Relaxed surfaces of Pd15Se2 (Pmma)

Miller indices refer to the conventional cell with roughly a = 5.6 Å, b = 5.6 Å, c = 17.7 Å. A slab's termination, or an adsorbate's site, needn't be the most stable one. Unless it was free, the lattice is the bulk crystal's, which may come from another functional.

A (001) slab (30 Pd and 4 Se atoms, net moment 7.3 μB), relaxed in r2SCAN:
34
Lattice="5.5696 0 0 0 5.5736 0 0 0 30.3191" pbc="T T F"
Pd 0 4.18 7.366
Se 0 1.393 7.766
Se 2.785 4.18 7.764
Pd 1.408 0.015 9.317
Pd 4.162 0.015 9.317
Pd 1.408 2.772 9.317
Pd 4.162 2.772 9.317
Pd 0 1.393 11.253
Pd 2.785 1.393 11.316
Pd 0 4.18 11.325
Pd 2.785 4.18 11.253
Pd 1.393 0.001 13.231
Pd 4.176 0.001 13.231
Pd 1.393 2.786 13.231
Pd 4.176 2.786 13.231
Pd 2.785 1.393 15.143
Pd 0 4.18 15.144
Pd 0 1.393 15.175
Pd 2.785 4.18 15.176
Pd 1.393 2.787 17.088
Pd 4.176 2.787 17.088
Pd 1.393 5.573 17.088
Pd 4.176 5.573 17.088
Pd 0 1.393 18.994
Pd 2.785 4.18 19.003
Pd 2.785 1.393 19.066
Pd 0 4.18 19.066
Pd 1.408 2.802 21.002
Pd 4.162 2.802 21.002
Pd 1.408 5.558 21.002
Pd 4.162 5.558 21.002
Se 2.785 1.393 22.555
Se 0 4.18 22.553
Pd 0 1.393 22.953

A (111) slab (90 Pd and 12 Se atoms, net moment 17.2 μB), relaxed in r2SCAN with the first 42 atoms held:
102
Lattice="7.8794 0 0 -3.9369 18.174 0 0 0 26.4589" pbc="T T F"
Pd 0.982 1.018 11.011
Pd 4.915 1.024 10.986
Pd 0.98 10.908 11.176
Pd 4.92 10.919 11.178
Pd 2.948 2.985 11.434
Pd 6.888 2.996 11.437
Pd -0.994 12.885 11.602
Pd 2.954 12.88 11.627
Pd 0.98 4.857 11.849
Pd 4.917 4.857 11.851
Pd 0.98 14.994 12.083
Pd -0.991 6.721 12.264
Pd 2.948 6.723 12.265
Se -2.96 17.231 12.58
Se 0.98 17.34 12.604
Pd 0.978 8.62 12.687
Pd 4.919 8.62 12.685
Pd 2.934 0.595 12.918
Pd 6.899 0.593 12.925
Pd 2.948 10.546 13.113
Pd -0.991 10.559 13.116
Pd 0.977 2.504 13.346
Pd 4.917 2.491 13.343
Pd 0.991 12.455 13.541
Pd 4.906 12.456 13.534
Pd 2.948 4.43 13.772
Pd 6.886 4.43 13.774
Se -0.991 13.884 13.855
Se 2.948 13.992 13.879
Pd 0.977 6.327 14.194
Pd 4.917 6.329 14.195
Pd -0.991 16.229 14.376
Pd -0.992 8.193 14.608
Pd 2.946 8.193 14.61
Pd 0.972 0.17 14.832
Pd 4.919 0.164 14.857
Pd 0.977 10.065 15.024
Pd 4.917 10.054 15.022
Pd 2.946 2.142 15.283
Pd 6.885 2.131 15.28
Pd 2.943 12.031 15.448
Pd -0.989 12.026 15.473
Pd 1 2.166 7.21
Pd 4.939 2.156 7.211
Pd 6.9 3.938 7.671
Pd 2.968 3.956 7.659
Pd 4.932 5.746 8.05
Pd 0.985 5.734 8.053
Pd -0.976 7.586 8.464
Pd 2.948 7.577 8.459
Se 1.029 0.082 8.642
Se 4.945 0.099 8.601
Pd 4.918 9.419 8.862
Pd 0.99 9.463 8.871
Pd 2.965 1.493 9.018
Pd 6.921 1.46 9.038
Pd -1.036 11.313 9.309
Pd 3.009 11.33 9.314
Pd 0.985 3.392 9.578
Pd 4.929 3.398 9.574
Pd 0.98 13.097 9.565
Pd 4.971 13.311 9.704
Se 2.912 14.594 9.766
Pd -0.984 5.309 9.965
Pd 2.953 5.304 9.965
Se -0.86 14.727 9.973
Pd -2.844 16.228 10.191
Pd 0.984 7.185 10.366
Pd 4.923 7.175 10.369
Pd 2.365 16.897 10.377
Pd -0.989 9.046 10.787
Pd 2.953 9.044 10.785
Pd 0.972 4.006 15.674
Pd 4.914 4.004 15.672
Pd -0.998 5.874 16.09
Pd 2.941 5.865 16.093
Pd -2.376 14.326 16.082
Pd 2.833 14.996 16.268
Pd 0.972 7.746 16.493
Pd 4.91 7.74 16.493
Se 0.849 16.497 16.486
Se -2.924 16.63 16.693
Pd 2.898 17.913 16.755
Pd -1.003 9.652 16.885
Pd 2.94 9.658 16.881
Pd -0.992 18.127 16.894
Pd 0.917 1.719 17.145
Pd 4.961 1.737 17.15
Pd 0.96 11.556 17.44
Pd 4.884 11.59 17.421
Pd 2.935 3.587 17.588
Pd 6.887 3.63 17.597
Se 2.896 12.967 17.816
Se -1.019 12.951 17.858
Pd 0.977 5.473 18
Pd 4.902 5.464 17.995
Pd -1.007 7.304 18.409
Pd 2.941 7.316 18.406
Pd 0.958 9.094 18.8
Pd 4.905 9.111 18.788
Pd -1.014 10.894 19.248
Pd 2.925 10.884 19.249

A (102) slab (90 Pd and 12 Se atoms, net moment 20.6 μB), relaxed in r2SCAN with the first 34 atoms held:
102
Lattice="5.5696 0 0 0 20.9531 0 0 0 27.7293" pbc="T T F"
Se 0 10.003 11.859
Pd 1.404 8.019 12.266
Pd 4.166 8.019 12.266
Pd 0 5.568 12.365
Pd 2.785 5.625 12.4
Pd 1.392 3.212 12.531
Pd 4.177 3.212 12.531
Pd 0 0.825 12.675
Pd 2.785 0.853 12.693
Pd 1.392 19.419 12.84
Pd 4.177 19.419 12.84
Pd 0 16.996 12.962
Pd 2.785 17.055 12.999
Pd 0 12.037 13.138
Pd 1.404 14.607 13.114
Pd 4.166 14.607 13.114
Se 2.785 12.536 13.451
Se 2.785 8.614 14.278
Pd 1.404 6.543 14.615
Pd 4.166 6.543 14.615
Pd 0 9.113 14.592
Pd 2.785 4.095 14.73
Pd 0 4.154 14.767
Pd 1.392 1.731 14.889
Pd 4.177 1.731 14.889
Pd 2.785 20.297 15.036
Pd 0 20.325 15.054
Pd 1.392 17.938 15.198
Pd 4.177 17.938 15.198
Pd 2.785 15.525 15.329
Pd 0 15.582 15.365
Pd 1.404 13.131 15.463
Pd 4.166 13.131 15.463
Se 0 11.147 15.87
Se 0 12.821 7.194
Pd 1.398 10.86 7.482
Pd 4.171 10.86 7.482
Pd 0 8.448 7.682
Pd 2.785 8.513 7.705
Pd 1.39 6.127 7.83
Pd 4.18 6.127 7.83
Pd 0 3.776 7.974
Pd 2.785 3.787 7.982
Pd 1.398 1.43 8.131
Pd 4.171 1.43 8.131
Pd 0 20.013 8.292
Pd 2.785 20.021 8.286
Pd 1.361 17.655 8.382
Pd 4.208 17.655 8.382
Pd 0 14.865 8.571
Se 2.785 15.694 8.622
Se 2.785 11.518 9.416
Pd 0 12.156 9.714
Pd 1.405 9.493 9.897
Pd 4.164 9.493 9.897
Pd 2.785 7.042 10.034
Pd 0 7.102 10.071
Pd 1.394 4.685 10.189
Pd 4.175 4.685 10.189
Pd 0 2.322 10.339
Pd 2.785 2.309 10.342
Pd 1.396 20.901 10.497
Pd 4.173 20.901 10.497
Pd 0 18.541 10.635
Pd 2.785 18.509 10.649
Pd 1.413 16.119 10.725
Pd 4.157 16.119 10.725
Se 0 14.135 11.114
Se 0 7.015 16.616
Pd 1.413 5.031 17.005
Pd 4.157 5.031 17.005
Pd 0 2.608 17.094
Pd 2.785 2.641 17.08
Pd 1.396 0.249 17.232
Pd 4.173 0.249 17.232
Pd 0 18.828 17.391
Pd 2.785 18.841 17.388
Pd 1.394 16.465 17.54
Pd 4.175 16.465 17.54
Pd 0 14.048 17.658
Pd 2.785 14.108 17.695
Pd 1.405 11.657 17.833
Pd 4.164 11.657 17.833
Pd 0 8.994 18.015
Se 2.785 9.632 18.313
Se 2.785 5.456 19.107
Pd 0 6.285 19.158
Pd 1.361 3.495 19.347
Pd 4.208 3.495 19.347
Pd 0 1.137 19.438
Pd 2.785 1.129 19.443
Pd 1.398 19.72 19.598
Pd 4.171 19.72 19.598
Pd 2.785 17.363 19.747
Pd 0 17.374 19.755
Pd 1.39 15.023 19.9
Pd 4.18 15.023 19.9
Pd 2.785 12.637 20.024
Pd 0 12.702 20.048
Pd 1.398 10.29 20.247
Pd 4.171 10.29 20.247
Se 0 8.329 20.535

A (110) slab (90 Pd and 12 Se atoms, net moment 17.6 μB), relaxed in r2SCAN with the first 34 atoms held:
102
Lattice="7.8794 0 0 0 17.7418 0 0 0 24.1547" pbc="T T F"
Pd 6.888 0.851 11.092
Pd 0.982 3.015 11.105
Pd 4.915 3.015 11.08
Pd 2.948 5.026 11.092
Pd 6.888 5.037 11.092
Pd 0.98 6.944 11.091
Pd 4.917 6.944 11.093
Pd 2.948 8.855 11.092
Pd 6.888 8.853 11.092
Pd 0.978 10.798 11.093
Pd 4.919 10.798 11.091
Pd 2.948 12.771 11.092
Pd 6.888 12.785 11.092
Pd 0.991 14.727 11.096
Pd 4.906 14.727 11.089
Se 6.888 16.19 11.092
Se 2.948 16.301 11.092
Pd 2.943 14.727 13.05
Se 0.977 1.44 13.062
Se 4.917 1.552 13.062
Pd 2.934 3.015 13.059
Pd 6.899 3.015 13.066
Pd 0.977 4.971 13.062
Pd 4.917 4.957 13.062
Pd 2.948 6.944 13.061
Pd 6.886 6.944 13.063
Pd 0.977 8.886 13.062
Pd 4.917 8.889 13.062
Pd 2.946 10.798 13.063
Pd 6.888 10.798 13.061
Pd 0.977 12.716 13.062
Pd 4.917 12.704 13.062
Pd 6.89 14.727 13.075
Pd 4.917 16.89 13.062
Se 2.98 15.962 6.948
Se 6.957 15.886 6.958
Pd 0.984 3.302 7.129
Pd 1.031 14.486 7.071
Pd 4.927 14.54 7.101
Pd 4.92 3.236 7.176
Pd 2.972 5.132 7.205
Pd 6.876 5.141 7.194
Pd 0.985 6.969 7.191
Pd 4.924 6.99 7.188
Pd 2.95 8.861 7.195
Pd 6.901 8.862 7.199
Pd 4.931 10.747 7.192
Pd 0.989 10.757 7.19
Pd 2.979 12.665 7.224
Pd 6.896 12.661 7.188
Pd 2.953 17.676 8.814
Se 0.939 1.607 8.914
Pd 0.185 17.07 8.927
Se 4.943 1.507 8.967
Pd 2.959 2.977 9.083
Pd 6.89 3.101 9.095
Pd 0.976 8.882 9.145
Pd 4.925 8.885 9.146
Pd 1 12.703 9.145
Pd 4.905 12.705 9.146
Pd 6.859 14.62 9.096
Pd 2.932 14.766 9.107
Pd 1.004 5.025 9.18
Pd 4.905 5.026 9.18
Pd 2.952 6.973 9.153
Pd 6.889 6.959 9.154
Pd 2.951 10.784 9.153
Pd 6.894 10.805 9.151
Pd 0.993 2.976 15.048
Pd 2.926 5.039 15.01
Pd 6.9 5.037 15.008
Pd 4.911 6.936 15.003
Pd 0.974 6.958 15.002
Pd 2.949 8.86 15.01
Pd 6.88 8.857 15.009
Pd 0.974 10.769 15.001
Pd 4.916 10.783 15.001
Pd 2.922 12.716 14.974
Pd 6.9 12.715 14.975
Pd 4.946 3.122 15.059
Pd 4.915 14.641 15.06
Pd 0.966 14.764 15.071
Pd 3.74 0.672 15.228
Se 2.986 16.135 15.24
Se 6.862 16.235 15.187
Pd 0.973 0.065 15.34
Pd 0.947 5.077 16.931
Pd 0.954 12.61 16.949
Pd 4.909 5.081 16.966
Pd 2.937 6.985 16.965
Pd 6.874 6.995 16.962
Pd 0.975 8.881 16.96
Pd 4.904 8.88 16.955
Pd 2.94 10.773 16.963
Pd 6.881 10.752 16.967
Pd 4.929 12.601 16.96
Pd 2.941 14.44 17.026
Pd 6.885 14.505 16.979
Pd 6.878 3.202 17.054
Pd 2.895 3.255 17.083
Se 0.946 1.78 17.206
Se 4.848 1.856 17.196

A (013) slab (90 Pd and 12 Se atoms, net moment 20.3 μB), relaxed in r2SCAN with the first 43 atoms held:
102
Lattice="5.5736 0 0 0 24.3712 0 0 0 26.8998" pbc="T T F"
Pd 1.393 3.199 11.195
Pd 4.18 11.304 11.212
Pd 1.393 11.246 11.267
Pd 2.793 8.869 11.577
Pd 5.567 8.869 11.577
Pd 0.006 0.661 11.656
Pd 2.78 0.661 11.656
Se 4.18 2.689 11.675
Se 4.18 6.776 11.651
Pd 4.18 22.622 12.029
Pd 1.393 22.662 11.992
Pd 2.788 20.271 12.33
Pd 5.572 20.271 12.33
Pd 1.393 17.926 12.626
Pd 4.18 17.901 12.65
Pd 0.001 15.556 12.946
Pd 2.785 15.556 12.946
Pd 1.393 13.205 13.247
Pd 4.18 13.165 13.285
Se 1.393 4.679 13.626
Se 1.393 8.766 13.602
Pd 2.793 10.794 13.621
Pd 5.567 10.794 13.621
Pd 0.006 2.587 13.7
Pd 2.78 2.587 13.7
Pd 4.18 0.21 14.01
Pd 1.393 0.151 14.065
Pd 4.18 8.257 14.082
Pd 2.788 22.18 14.358
Pd 5.572 22.18 14.358
Pd 1.393 19.811 14.676
Pd 4.18 19.834 14.655
Pd 0.001 17.465 14.973
Pd 2.785 17.465 14.973
Pd 1.393 7.017 15.249
Pd 1.393 15.064 15.321
Pd 4.18 15.123 15.266
Pd 2.793 12.687 15.631
Pd 5.567 12.687 15.631
Pd 0.006 4.48 15.71
Pd 2.78 4.48 15.71
Se 4.18 6.507 15.729
Se 4.18 10.595 15.705
Pd 1.393 23.182 7.323
Se 4.18 22.867 7.464
Pd 0.006 20.854 7.638
Pd 2.781 20.854 7.638
Pd 1.393 18.584 8.004
Pd 4.18 18.573 7.988
Pd 2.791 16.271 8.292
Pd 5.569 16.271 8.292
Pd 1.393 13.963 8.594
Pd 4.18 13.965 8.597
Pd 0.002 11.65 8.892
Pd 2.785 11.65 8.892
Pd 1.393 9.333 9.231
Pd 4.18 9.297 9.244
Se 1.393 4.937 9.42
Se 1.393 0.663 9.586
Pd 0.013 6.946 9.607
Pd 2.773 6.946 9.607
Pd 2.817 23.02 9.64
Pd 5.543 23.02 9.64
Pd 1.393 20.626 10.007
Pd 4.18 20.667 10.018
Pd 4.18 4.609 10.275
Pd 2.793 18.297 10.327
Pd 5.568 18.297 10.327
Pd 1.393 15.95 10.631
Pd 4.18 15.962 10.627
Pd 2.788 13.618 10.937
Pd 5.572 13.618 10.937
Pd 1.393 2.095 16.029
Pd 4.18 2.063 16.055
Pd 2.791 24.091 16.365
Pd 5.569 24.091 16.365
Pd 1.393 21.747 16.677
Pd 4.18 21.739 16.678
Pd 2.792 19.397 16.98
Pd 5.569 19.397 16.98
Pd 4.18 17.026 17.278
Pd 1.393 17.056 17.296
Se 1.393 8.174 17.533
Se 1.393 12.603 17.71
Pd 0.009 14.68 17.714
Pd 2.778 14.68 17.714
Pd 2.808 6.265 17.819
Pd 5.552 6.265 17.819
Pd 4.18 3.943 18.047
Pd 4.18 12.277 17.964
Pd 1.393 3.895 18.1
Pd 0.002 1.603 18.406
Pd 2.785 1.603 18.406
Pd 1.393 23.667 18.711
Pd 4.18 23.673 18.709
Pd 2.794 21.365 19.017
Pd 5.567 21.365 19.017
Pd 1.393 19.04 19.304
Pd 4.18 19.062 19.32
Pd 0.019 16.756 19.651
Pd 2.768 16.756 19.651
Se 4.18 14.787 19.771

A (013) slab (90 Pd and 12 Se atoms, net moment 20 μB), relaxed in r2SCAN with the first 46 atoms held:
102
Lattice="5.5736 0 0 0 24.3712 0 0 0 28.5233" pbc="T T F"
Pd 1.393 0.151 11.633
Pd 4.18 0.21 11.578
Pd 4.18 8.257 11.651
Pd 2.788 22.18 11.927
Pd 5.572 22.18 11.927
Pd 1.393 19.811 12.245
Pd 4.18 19.834 12.224
Pd 0.001 17.465 12.542
Pd 2.785 17.465 12.542
Pd 1.393 7.017 12.818
Pd 4.18 15.123 12.835
Pd 1.393 15.064 12.89
Pd 2.793 12.687 13.2
Pd 5.567 12.687 13.2
Pd 0.006 4.48 13.279
Pd 2.78 4.48 13.279
Se 4.18 6.507 13.298
Se 4.18 10.595 13.274
Pd 1.393 2.109 13.615
Pd 4.18 2.069 13.653
Pd 2.788 24.09 13.954
Pd 5.572 24.09 13.954
Pd 1.393 21.745 14.25
Pd 4.18 21.719 14.274
Pd 0.001 19.374 14.569
Pd 2.785 19.374 14.569
Pd 1.393 17.024 14.87
Pd 4.18 16.983 14.908
Se 1.393 8.498 15.249
Se 1.393 12.585 15.225
Pd 2.793 14.613 15.244
Pd 5.567 14.613 15.244
Pd 0.006 6.405 15.323
Pd 2.78 6.405 15.323
Pd 4.18 4.028 15.633
Pd 1.393 3.97 15.688
Pd 4.18 12.075 15.705
Pd 2.788 1.628 15.981
Pd 5.572 1.628 15.981
Pd 1.393 23.63 16.3
Pd 4.18 23.652 16.278
Pd 0.001 21.283 16.597
Pd 2.785 21.283 16.597
Pd 1.393 10.836 16.873
Pd 1.393 18.883 16.945
Pd 4.18 18.941 16.89
Se 1.393 0.439 7.113
Pd 2.806 22.848 7.249
Pd 5.554 22.848 7.249
Pd 1.393 20.548 7.582
Pd 4.18 20.57 7.603
Pd 0.008 18.253 7.884
Pd 2.778 18.253 7.884
Pd 1.393 15.949 8.192
Pd 4.18 15.951 8.188
Pd 0.002 13.65 8.496
Pd 2.785 13.65 8.496
Pd 4.18 11.371 8.826
Pd 1.393 11.353 8.869
Pd 1.393 2.989 8.976
Pd 2.827 9.029 9.134
Pd 5.533 9.029 9.134
Pd 2.793 0.573 9.171
Pd 5.567 0.573 9.171
Se 4.18 2.644 9.173
Pd 1.393 22.603 9.621
Pd 4.18 22.574 9.607
Pd 0.006 20.234 9.923
Pd 2.781 20.234 9.923
Pd 1.393 17.893 10.223
Pd 4.18 17.883 10.222
Pd 0.004 15.544 10.535
Pd 2.783 15.544 10.535
Pd 1.393 13.21 10.859
Pd 4.18 13.169 10.881
Se 1.393 8.679 11.048
Se 1.393 4.575 11.155
Pd 0.005 10.779 11.236
Pd 2.782 10.779 11.236
Pd 2.812 2.538 11.286
Pd 5.549 2.538 11.286
Pd 0.028 16.562 17.247
Pd 2.759 16.562 17.247
Pd 2.795 8.377 17.267
Pd 5.566 8.377 17.267
Se 4.18 14.537 17.388
Se 4.18 10.389 17.515
Pd 1.393 5.991 17.643
Pd 4.18 5.946 17.662
Pd 2.79 3.609 18.002
Pd 5.57 3.609 18.002
Pd 1.393 1.286 18.311
Pd 4.18 1.272 18.318
Pd 2.79 23.33 18.613
Pd 5.57 23.33 18.613
Pd 1.393 21.049 18.927
Pd 4.18 20.989 18.937
Pd 0.041 18.719 19.283
Pd 2.746 18.719 19.283
Se 1.393 16.571 19.357
Pd 4.18 16.271 19.616
Se 4.18 18.21 21.125
